Relaxed structures: P4mm PbTiO3(100) on R-3m TlSbTe2(10-14)

5 cells of PbTiO3(100) on 2 of TlSbTe2(10-14), with [02-1] along [1-210]; the film is strained by +3.9% and −1.0% in the plane and −1.0% along its normal. The learned potential PET-MAD placed the film on the substrate, for up to three pairs of terminations. DFT then relaxed up to 6 Å on each side of the interface, with the rest of the substrate held and the rest of the film rigid, and the same atoms of each slab alone.

The interface (75 O, 25 Pb, 14 Sb, 28 Te, 25 Ti and 14 Tl atoms), relaxed in r2SCAN+rVV10:
181
Lattice="8.8971 0 0 0 9.302 0 0 0 53.76" pbc="T T F"
Te 2.215 8.529 7.127
Te 6.664 8.529 7.127
Tl 4.444 5.963 7.156
Tl 8.893 5.963 7.156
Sb 4.447 1.208 7.409
Sb 8.896 1.208 7.409
Te 2.215 3.542 7.374
Te 6.663 3.542 7.374
Te 4.442 1.358 10.26
Te 8.89 1.358 10.26
Sb 2.216 3.582 10.29
Sb 6.665 3.582 10.29
Tl 2.221 8.142 10.411
Tl 6.67 8.142 10.411
Te 4.444 5.654 10.486
Te 8.892 5.654 10.486
Te 2.224 3.304 13.518
Te 6.673 3.304 13.518
Tl 0 0.792 13.641
Tl 4.449 0.792 13.641
Sb 0 5.443 13.641
Sb 4.449 5.443 13.641
Te 2.224 7.583 13.764
Te 6.673 7.583 13.764
Te 0 5.431 16.73
Te 4.449 5.431 16.73
Tl 2.224 2.92 16.853
Tl 6.673 2.92 16.853
Sb 2.224 7.571 16.853
Sb 6.673 7.571 16.853
Te 0 0.408 16.976
Te 4.449 0.408 16.976
Te 2.224 7.558 19.942
Te 6.673 7.558 19.942
Sb 0 0.396 20.065
Sb 4.449 0.396 20.065
Tl 0 5.047 20.065
Tl 4.449 5.047 20.065
Te 2.224 2.536 20.188
Te 6.673 2.536 20.188
Te 0.014 0.166 23.16
Te 4.507 0.167 23.183
Tl 6.719 6.926 23.255
Tl 2.26 6.997 23.269
Sb 2.197 2.193 23.367
Sb 6.707 2.256 23.377
Te 0.083 4.419 23.489
Te 4.467 4.438 23.56
Te 2.225 2.133 26.3
Te 6.771 2.275 26.293
Sb 0.065 4.178 26.357
Sb 4.552 4.621 26.394
Te 6.771 6.433 26.486
Te 2.375 6.645 26.494
Tl 4.493 8.992 26.544
Tl 8.869 8.923 26.952
O 8.797 3.299 29.243
O 1.567 9.068 29.207
O 7.769 0.585 29.305
O 6.048 4.419 29.314
O 0.512 6.292 29.33
Ti 2.549 7.537 29.344
O 4.23 8.204 29.254
O 5.176 1.658 29.361
O 3.39 5.293 29.42
Ti 7.647 5.768 29.425
Ti 6.004 0.078 29.516
Ti 0.909 1.84 29.455
O 2.568 2.579 29.457
Ti 4.294 3.749 29.516
O 6.839 7.314 29.598
Pb 7.052 2.929 30.965
Pb 1.508 4.865 31.004
Pb 8.721 8.49 31.095
O 7.775 5.255 31.248
O 2.441 7.221 31.193
O 0.714 1.551 31.256
O 4.342 3.454 31.315
Pb 5.074 6.676 31.34
O 5.941 9.128 31.315
Pb 3.441 1.118 31.362
O 6.935 7.195 33.139
Ti 6.062 0.105 33.248
O 7.829 0.701 33.221
O 5.151 1.635 33.246
Ti 0.683 1.936 33.222
O 2.494 2.525 33.194
O 8.73 3.482 33.196
Ti 4.284 3.829 33.24
O 3.395 5.369 33.173
Ti 7.805 5.632 33.196
O 0.703 6.276 33.193
Ti 2.426 7.491 33.21
O 4.246 8.111 33.197
O 1.603 9.056 33.207
O 6.045 4.457 33.263
Pb 3.236 1.129 35.127
O 0.751 1.595 35.126
Pb 6.795 2.989 35.127
O 4.31 3.455 35.126
Pb 1.456 4.849 35.127
O 7.868 5.316 35.126
Pb 5.015 6.71 35.127
O 2.53 7.176 35.126
Pb 8.574 8.57 35.127
O 6.089 9.037 35.126
Ti 5.954 0.033 37.055
O 7.863 0.694 37.054
O 5.199 1.642 37.055
Ti 0.616 1.894 37.055
O 2.525 2.555 37.054
O 8.758 3.502 37.055
Ti 4.175 3.754 37.055
O 6.084 4.415 37.054
O 3.42 5.363 37.055
Ti 7.733 5.614 37.055
O 0.746 6.276 37.054
O 6.978 7.223 37.055
Ti 2.395 7.475 37.055
O 4.304 8.136 37.054
O 1.64 9.084 37.055
Pb 3.236 1.129 38.985
O 0.751 1.595 38.984
Pb 6.795 2.989 38.985
O 4.31 3.455 38.984
Pb 1.456 4.849 38.985
O 7.868 5.316 38.984
Pb 5.015 6.71 38.985
O 2.53 7.176 38.984
Pb 8.574 8.57 38.985
O 6.089 9.037 38.984
Ti 5.954 0.033 40.913
O 7.863 0.694 40.912
O 5.199 1.642 40.913
Ti 0.616 1.894 40.913
O 2.525 2.555 40.912
O 8.758 3.502 40.913
Ti 4.175 3.754 40.913
O 6.084 4.415 40.912
O 3.42 5.363 40.913
Ti 7.733 5.614 40.913
O 0.746 6.276 40.912
O 6.978 7.223 40.913
Ti 2.395 7.475 40.913
O 4.304 8.136 40.912
O 1.64 9.084 40.913
Pb 3.306 1.187 42.794
O 0.726 1.571 42.826
Pb 6.864 3.048 42.794
O 4.285 3.431 42.826
Pb 1.526 4.908 42.794
O 7.844 5.292 42.826
Pb 5.085 6.769 42.794
O 2.506 7.152 42.826
Pb 8.644 8.629 42.794
O 6.065 9.012 42.826
Ti 6.024 0.071 44.815
O 7.85 0.664 44.776
O 5.103 1.614 44.804
Ti 0.685 1.932 44.815
O 2.512 2.525 44.776
O 8.662 3.474 44.804
Ti 4.244 3.792 44.815
O 6.071 4.385 44.776
O 3.324 5.335 44.804
Ti 7.803 5.652 44.815
O 0.733 6.245 44.776
O 6.883 7.195 44.804
Ti 2.465 7.513 44.815
O 4.291 8.106 44.776
O 1.545 9.056 44.804
Pb 3.407 1.347 46.596
O 0.711 1.572 46.638
Pb 6.966 3.207 46.596
O 4.27 3.433 46.638
Pb 1.627 5.067 46.596
O 7.829 5.293 46.638
Pb 5.186 6.928 46.596
O 2.49 7.153 46.638
Pb 8.745 8.788 46.596
O 6.049 9.014 46.638

The strained slab of P4mm PbTiO3(100) alone (75 O, 25 Pb and 25 Ti atoms), relaxed in r2SCAN+rVV10:
125
Lattice="8.8971 0 0 0 9.302 0 0 0 30.72" pbc="T T F"
O 6.041 4.386 6.677
O 0.577 6.224 6.728
O 4.218 8.148 6.736
O 1.572 9.035 6.73
O 7.784 0.628 6.848
O 2.555 2.548 6.753
O 8.791 3.298 6.792
O 3.35 5.325 6.76
O 6.863 7.238 6.772
O 5.207 1.575 6.856
Ti 0.881 1.8 6.904
Ti 4.259 3.797 6.899
Ti 7.698 5.692 6.877
Ti 2.545 7.51 6.877
Ti 6.056 9.291 6.932
Pb 6.999 2.834 8.316
Pb 1.493 4.784 8.391
Pb 8.757 8.483 8.524
Pb 3.483 1.103 8.688
O 0.791 1.542 8.704
O 4.273 3.507 8.688
O 7.759 5.332 8.669
O 2.458 7.204 8.666
O 5.994 8.989 8.733
Pb 5.112 6.661 8.774
O 7.841 0.678 10.632
O 5.171 1.606 10.612
O 2.515 2.527 10.647
O 8.752 3.481 10.616
O 3.411 5.357 10.629
Ti 7.817 5.619 10.648
O 0.707 6.263 10.64
O 6.935 7.171 10.623
O 4.261 8.082 10.628
Ti 6.08 0.075 10.668
Ti 0.717 1.939 10.655
Ti 4.283 3.813 10.662
O 6.047 4.435 10.687
Ti 2.44 7.479 10.665
O 1.615 9.041 10.654
Pb 3.247 1.111 12.557
O 0.762 1.578 12.556
Pb 6.806 2.971 12.557
O 4.321 3.438 12.556
Pb 1.468 4.832 12.557
O 7.88 5.298 12.556
Pb 5.027 6.692 12.557
O 2.542 7.159 12.556
Pb 8.586 8.553 12.557
O 6.101 9.019 12.556
Ti 5.966 0.016 14.485
O 7.875 0.677 14.485
O 5.21 1.625 14.486
Ti 0.627 1.876 14.485
O 2.537 2.537 14.485
O 8.769 3.485 14.486
Ti 4.186 3.737 14.485
O 6.096 4.398 14.485
O 3.431 5.345 14.486
Ti 7.745 5.597 14.485
O 0.757 6.258 14.485
O 6.99 7.206 14.486
Ti 2.407 7.457 14.485
O 4.316 8.119 14.485
O 1.652 9.066 14.486
Pb 3.247 1.111 16.415
O 0.762 1.578 16.414
Pb 6.806 2.971 16.415
O 4.321 3.438 16.414
Pb 1.468 4.832 16.415
O 7.88 5.298 16.414
Pb 5.027 6.692 16.415
O 2.542 7.159 16.414
Pb 8.586 8.553 16.415
O 6.101 9.019 16.414
Ti 5.966 0.016 18.343
O 7.875 0.677 18.343
O 5.21 1.625 18.344
Ti 0.627 1.876 18.343
O 2.537 2.537 18.343
O 8.769 3.485 18.344
Ti 4.186 3.737 18.343
O 6.096 4.398 18.343
O 3.431 5.345 18.344
Ti 7.745 5.597 18.343
O 0.757 6.258 18.343
O 6.99 7.206 18.344
Ti 2.407 7.457 18.343
O 4.316 8.119 18.343
O 1.652 9.066 18.344
Pb 3.317 1.17 20.225
Pb 6.876 3.03 20.225
Pb 1.538 4.891 20.225
Pb 5.096 6.751 20.225
Pb 8.655 8.611 20.225
O 0.738 1.553 20.256
O 4.297 3.414 20.256
O 7.856 5.274 20.256
O 2.517 7.135 20.256
O 6.076 8.995 20.256
Ti 6.035 0.054 22.245
O 7.862 0.647 22.207
O 5.115 1.597 22.235
Ti 0.697 1.914 22.245
O 2.524 2.507 22.207
O 8.674 3.457 22.235
Ti 4.256 3.775 22.245
O 6.082 4.367 22.207
O 3.336 5.317 22.235
Ti 7.815 5.635 22.245
O 0.744 6.228 22.207
O 6.894 7.178 22.235
Ti 2.476 7.495 22.245
O 4.303 8.088 22.207
O 1.556 9.038 22.235
Pb 3.418 1.329 24.026
Pb 6.977 3.189 24.026
Pb 1.639 5.05 24.026
Pb 5.198 6.91 24.026
Pb 8.757 8.771 24.026
O 0.723 1.555 24.069
O 4.281 3.415 24.069
O 7.84 5.276 24.069
O 2.502 7.136 24.069
O 6.061 8.996 24.069

The interface (75 O, 25 Pb, 14 Sb, 28 Te, 25 Ti and 14 Tl atoms), relaxed in r2SCAN+rVV10:
181
Lattice="8.8971 0 0 0 9.302 0 0 0 53.76" pbc="T T F"
Tl 4.444 5.963 7.005
Tl 8.893 5.963 7.005
Te 2.215 8.529 6.975
Te 6.664 8.529 6.975
Te 2.215 3.542 7.222
Te 6.663 3.542 7.222
Sb 4.447 1.208 7.257
Sb 8.896 1.208 7.257
Te 4.442 1.358 10.108
Te 8.89 1.358 10.108
Sb 2.216 3.582 10.139
Sb 6.665 3.582 10.139
Te 4.444 5.654 10.334
Te 8.892 5.654 10.334
Tl 2.221 8.142 10.259
Tl 6.67 8.142 10.259
Te 2.224 3.304 13.366
Te 6.673 3.304 13.366
Tl 0 0.792 13.489
Tl 4.449 0.792 13.489
Sb 0 5.443 13.489
Sb 4.449 5.443 13.489
Te 2.224 7.583 13.612
Te 6.673 7.583 13.612
Te 0 5.431 16.578
Te 4.449 5.431 16.578
Tl 2.224 2.92 16.701
Tl 6.673 2.92 16.701
Sb 2.224 7.571 16.701
Sb 6.673 7.571 16.701
Te 0 0.408 16.824
Te 4.449 0.408 16.824
Te 2.224 7.558 19.79
Te 6.673 7.558 19.79
Sb 0 0.396 19.913
Sb 4.449 0.396 19.913
Tl 0 5.047 19.913
Tl 4.449 5.047 19.913
Te 2.224 2.536 20.036
Te 6.673 2.536 20.036
Tl 6.642 7.031 23.035
Te 4.417 0.214 23.071
Te 8.856 0.232 23.072
Tl 2.192 7.027 23.14
Sb 6.649 2.251 23.19
Sb 2.187 2.296 23.256
Te 4.402 4.5 23.282
Te 8.87 4.496 23.279
Te 6.582 2.36 26.142
Sb 4.475 4.431 26.12
Sb 0.072 4.701 26.119
Te 2.188 2.377 26.181
Te 6.636 6.673 26.161
Te 2.133 6.692 26.335
Tl 4.39 9.021 26.555
Tl 8.58 9.176 26.876
Pb 3.126 5.324 29.402
O 7.632 9.131 29.398
Pb 5.123 1.577 29.504
O 2.479 1.748 29.487
Pb 8.562 3.36 29.537
O 5.944 3.684 29.471
O 0.533 5.487 29.457
Pb 6.806 6.964 29.524
O 4.129 7.394 29.457
Pb 1.726 8.923 29.571
Ti 7.718 0.218 31.236
O 6.8 1.782 31.249
O 0.617 0.851 31.276
Ti 2.372 2.147 31.298
O 1.425 3.672 31.28
Ti 5.864 4.033 31.309
O 4.998 5.595 31.323
Ti 0.547 5.852 31.305
O 2.363 6.445 31.3
O 8.554 7.411 31.332
Ti 4.186 7.689 31.321
O 3.223 9.238 31.347
O 4.195 2.755 31.356
O 7.717 4.584 31.353
O 5.941 8.321 31.371
Pb 4.986 1.37 33.298
O 2.384 1.775 33.266
Pb 8.505 3.221 33.3
O 5.96 3.625 33.271
Pb 3.166 5.097 33.304
O 0.612 5.489 33.27
Pb 6.77 6.967 33.322
O 4.148 7.34 33.28
Pb 1.404 8.823 33.302
O 7.734 9.227 33.264
Ti 7.619 0.229 35.186
O 0.631 0.89 35.186
O 6.864 1.837 35.187
Ti 2.281 2.089 35.186
O 4.19 2.75 35.186
O 1.526 3.698 35.187
Ti 5.84 3.95 35.186
O 7.749 4.611 35.186
O 5.084 5.558 35.187
Ti 0.501 5.81 35.186
O 2.41 6.471 35.186
O 8.643 7.419 35.187
Ti 4.06 7.67 35.186
O 5.969 8.332 35.186
O 3.305 9.279 35.187
Pb 4.901 1.324 37.116
O 2.416 1.791 37.115
Pb 8.46 3.184 37.116
O 5.974 3.651 37.115
Pb 3.121 5.045 37.116
O 0.636 5.511 37.115
Pb 6.68 6.905 37.116
O 4.195 7.372 37.115
Pb 1.342 8.766 37.116
O 7.754 9.232 37.115
Ti 7.619 0.229 39.044
O 0.631 0.89 39.044
O 6.864 1.837 39.045
Ti 2.281 2.089 39.044
O 4.19 2.75 39.044
O 1.526 3.698 39.045
Ti 5.84 3.95 39.044
O 7.749 4.611 39.044
O 5.084 5.558 39.045
Ti 0.501 5.81 39.044
O 2.41 6.471 39.044
O 8.643 7.419 39.045
Ti 4.06 7.67 39.044
O 5.969 8.332 39.044
O 3.305 9.279 39.045
Pb 4.901 1.324 40.974
O 2.416 1.791 40.973
Pb 8.46 3.184 40.974
O 5.974 3.651 40.973
Pb 3.121 5.045 40.974
O 0.636 5.511 40.973
Pb 6.68 6.905 40.974
O 4.195 7.372 40.973
Pb 1.342 8.766 40.974
O 7.754 9.232 40.973
Ti 7.695 0.276 42.869
O 0.595 0.882 42.88
O 6.833 1.82 42.897
Ti 2.357 2.136 42.869
O 4.154 2.743 42.88
O 1.495 3.68 42.897
Ti 5.916 3.996 42.869
O 7.713 4.603 42.88
O 5.054 5.54 42.897
Ti 0.578 5.857 42.869
O 2.374 6.464 42.88
O 8.612 7.401 42.897
Ti 4.136 7.717 42.869
O 5.933 8.324 42.88
O 3.274 9.261 42.897
O 2.352 1.804 44.828
O 5.911 3.664 44.828
O 0.573 5.525 44.828
O 4.132 7.385 44.828
O 7.691 9.245 44.828
Pb 5.042 1.298 44.978
Pb 8.601 3.159 44.978
Pb 3.263 5.019 44.978
Pb 6.821 6.88 44.978
Pb 1.483 8.74 44.978
Ti 7.721 0.267 46.623
Ti 2.383 2.127 46.623
Ti 5.941 3.988 46.623
Ti 0.603 5.848 46.623
Ti 4.162 7.708 46.623
O 6.821 1.804 46.729
O 1.482 3.664 46.729
O 5.041 5.525 46.729
O 8.6 7.385 46.729
O 3.262 9.245 46.729
O 0.559 0.896 46.772
O 4.118 2.756 46.772
O 7.677 4.617 46.772
O 2.338 6.477 46.772
O 5.897 8.338 46.772

The strained slab of P4mm PbTiO3(100) alone (75 O, 25 Pb and 25 Ti atoms), relaxed in r2SCAN+rVV10:
125
Lattice="8.8971 0 0 0 9.302 0 0 0 30.72" pbc="T T F"
Pb 5.052 1.537 6.748
O 2.306 1.775 6.705
Pb 8.611 3.398 6.748
O 5.865 3.636 6.705
Pb 3.273 5.258 6.748
O 0.527 5.497 6.705
Pb 6.832 7.118 6.748
O 4.085 7.357 6.705
Pb 1.494 8.979 6.748
O 7.644 9.217 6.705
Ti 7.648 0.264 8.527
O 6.707 1.808 8.534
Ti 2.31 2.124 8.527
O 1.368 3.668 8.534
Ti 5.869 3.985 8.527
O 4.927 5.529 8.534
Ti 0.53 5.845 8.527
O 8.486 7.389 8.534
Ti 4.089 7.705 8.527
O 3.148 9.249 8.534
O 0.56 0.854 8.57
O 4.119 2.714 8.57
O 7.678 4.574 8.57
O 2.339 6.435 8.57
O 5.898 8.295 8.57
Pb 4.919 1.375 10.549
O 2.335 1.763 10.514
Pb 8.478 3.235 10.549
O 5.894 3.624 10.514
Pb 3.139 5.096 10.549
O 0.556 5.484 10.514
Pb 6.698 6.956 10.549
O 4.115 7.345 10.514
Pb 1.36 8.816 10.549
O 7.674 9.205 10.514
Ti 7.567 0.224 12.429
O 0.579 0.885 12.429
O 6.812 1.832 12.43
Ti 2.229 2.084 12.429
O 4.138 2.745 12.429
O 1.474 3.693 12.43
Ti 5.788 3.944 12.429
O 7.697 4.606 12.429
O 5.032 5.553 12.43
Ti 0.449 5.805 12.429
O 2.358 6.466 12.429
O 8.591 7.414 12.43
Ti 4.008 7.665 12.429
O 5.917 8.326 12.429
O 3.253 9.274 12.43
Pb 4.849 1.319 14.359
O 2.364 1.786 14.358
Pb 8.408 3.179 14.359
O 5.923 3.646 14.358
Pb 3.069 5.04 14.359
O 0.584 5.506 14.358
Pb 6.628 6.9 14.359
O 4.143 7.367 14.358
Pb 1.29 8.761 14.359
O 7.702 9.227 14.358
Ti 7.567 0.224 16.287
O 0.579 0.885 16.287
O 6.812 1.832 16.288
Ti 2.229 2.084 16.287
O 4.138 2.745 16.287
O 1.474 3.693 16.288
Ti 5.788 3.944 16.287
O 7.697 4.606 16.287
O 5.032 5.553 16.288
Ti 0.449 5.805 16.287
O 2.358 6.466 16.287
O 8.591 7.414 16.288
Ti 4.008 7.665 16.287
O 5.917 8.326 16.287
O 3.253 9.274 16.288
Pb 4.849 1.319 18.217
O 2.364 1.786 18.216
Pb 8.408 3.179 18.217
O 5.923 3.646 18.216
Pb 3.069 5.04 18.217
O 0.584 5.506 18.216
Pb 6.628 6.9 18.217
O 4.143 7.367 18.216
Pb 1.29 8.761 18.217
O 7.702 9.227 18.216
Ti 7.643 0.271 20.111
O 0.543 0.877 20.123
O 6.781 1.815 20.139
Ti 2.305 2.131 20.111
O 4.102 2.738 20.123
O 1.443 3.675 20.139
Ti 5.864 3.991 20.111
O 7.66 4.598 20.123
O 5.002 5.535 20.139
Ti 0.526 5.852 20.111
O 2.322 6.458 20.123
O 8.56 7.396 20.139
Ti 4.084 7.712 20.111
O 5.881 8.319 20.123
O 3.222 9.256 20.139
O 2.3 1.799 22.071
O 5.859 3.659 22.071
O 0.521 5.519 22.071
O 4.08 7.38 22.071
O 7.639 9.24 22.071
Pb 4.99 1.293 22.221
Pb 8.549 3.154 22.221
Pb 3.211 5.014 22.221
Pb 6.769 6.875 22.221
Pb 1.431 8.735 22.221
Ti 7.669 0.262 23.866
Ti 2.331 2.122 23.866
Ti 5.889 3.983 23.866
Ti 0.551 5.843 23.866
Ti 4.11 7.703 23.866
O 0.507 0.891 24.015
O 6.769 1.799 23.972
O 4.066 2.751 24.015
O 1.43 3.659 23.972
O 7.625 4.612 24.015
O 4.989 5.52 23.972
O 2.286 6.472 24.015
O 8.548 7.38 23.972
O 5.845 8.333 24.015
O 3.21 9.24 23.972
